Relaxed structures from a DFT study of an ordered monolayer of the alkene C12H7F17 (Si-H* + R-CH=CH2 → Si-CH2CH2R*, R = 1H,1H,2H,2H-perfluorodecyl) on Si(111), with one H on each top Si atom

They can include metastable forms, forms that only their symmetry keeps from distorting, and reference structures, such as a clean host or a free molecule. Many lattices were held, and may come from another functional. Learned potentials proposed many of the starting structures, and made any amorphous part.

A slab (24 C, 34 F, 28 H and 42 Si atoms), relaxed in rev-vdW-DF2 with the first 21 atoms held:
128
Lattice="-9.6092 9.9862 0 -5.7655 -3.3287 0 0 0 48" pbc="T T F"
H -3.844 -2.219 1
H -9.609 1.11 1
H -5.766 1.11 1
H -1.922 1.11 1
H -11.531 4.438 1
H -7.687 4.438 1
H -9.609 7.767 1
Si -3.844 -2.219 2.496
Si -9.609 1.11 2.496
Si -5.766 1.11 2.496
Si -1.922 1.11 2.496
Si -11.531 4.438 2.496
Si -7.687 4.438 2.496
Si -9.609 7.767 2.496
Si -7.687 0 3.28
Si -3.844 0 3.28
Si 0 0 3.28
Si -9.609 3.329 3.28
Si -5.766 3.329 3.28
Si -11.531 6.657 3.28
Si -7.687 6.657 3.28
Si -7.689 0.001 5.633
Si -3.835 0.004 5.637
Si -9.607 3.337 5.635
Si -5.752 3.318 5.638
Si -11.52 6.657 5.65
Si -7.689 6.652 5.639
Si -9.609 9.978 5.628
Si -5.764 -1.113 6.393
Si -1.923 -1.104 6.447
Si -7.691 2.225 6.415
Si -13.454 5.549 6.421
Si -5.763 5.542 6.407
Si -3.832 2.217 6.464
Si -9.604 5.547 6.473
Si -5.78 -1.123 8.73
Si -1.93 -1.08 8.813
Si -7.694 2.246 8.764
Si -3.825 2.219 8.841
Si -5.783 5.536 8.751
Si -13.465 5.553 8.774
Si -9.601 5.536 8.856
Si -3.86 -2.209 9.536
Si -5.786 1.095 9.494
Si -11.564 4.417 9.531
Si -9.615 1.136 9.552
Si -1.897 1.129 9.648
Si -7.664 4.435 9.637
Si -9.622 7.785 9.567
H -3.9 -2.213 11.044
H -5.839 1.017 10.991
H -11.654 4.336 11.028
H -9.609 1.181 11.065
H -9.597 7.851 11.078
C -1.527 1.164 11.534
C -7.386 4.266 11.529
H -0.577 0.599 11.61
H -6.289 4.17 11.635
H -9.923 5.514 11.724
H -7.035 -1.119 11.796
H -7.797 3.286 11.832
H -4.243 1.835 12.042
H -2.99 -0.331 12.181
H -7.634 6.359 12.151
C -7.91 5.343 12.493
C -2.532 0.604 12.554
C -9.423 5.234 12.665
F -12.14 6.309 12.815
C -3.632 1.599 12.93
H -9.685 4.178 12.855
F -6.665 1.489 13.127
H -3.178 2.549 13.262
H -1.981 0.324 13.471
H -7.417 5.207 13.475
H -9.802 7.171 13.612
C -9.977 6.097 13.801
H -4.789 -0.012 13.857
C -11.471 5.891 13.955
C -4.523 1.041 14.053
F -5.61 3.17 14.138
F -11.773 4.55 14.121
C -5.824 1.802 14.185
F -14.349 6.278 14.416
F -8.618 2.506 14.574
H -9.489 5.843 14.756
F -12.043 8.003 14.848
H -3.988 1.072 15.015
C -12.095 6.666 15.157
F -7.057 0.206 15.446
C -6.631 1.514 15.487
C -13.566 6.268 15.542
C -7.882 2.427 15.723
F -1.136 0.497 15.898
F -7.44 3.681 16.041
F -13.54 5.001 16.048
F -4.632 -1.502 16.111
F -11.32 6.458 16.266
F -9.675 0.98 16.358
F -10.143 3.883 16.466
F -5.791 1.666 16.558
C -14.237 7.21 16.604
C -8.838 1.93 16.871
C -0.344 0.195 16.974
F -10.057 8.849 17.232
F -2.921 1.845 17.36
F -6.169 5.592 17.4
C -9.701 3.086 17.484
F -13.493 7.168 17.749
F -8.097 1.375 17.873
F -2.918 -0.255 18.084
C -6.644 -2.352 18.235
F -6.195 -1.064 18.204
C -2.441 1.003 18.32
C -10.954 2.591 18.289
F -8.909 3.823 18.316
F -11.506 4.889 18.681
F -8.102 6.901 18.761
F -4.852 4.804 19.003
C -11.517 3.662 19.283
F -0.389 0.37 19.356
F -4.364 1.629 19.551
C -3.027 1.475 19.69
C -7.216 6.722 19.764
F -8.253 -0.671 20.061
F -7.333 5.461 20.238
F -10.719 3.7 20.387
F -2.797 0.561 20.655
F -7.511 7.592 20.755
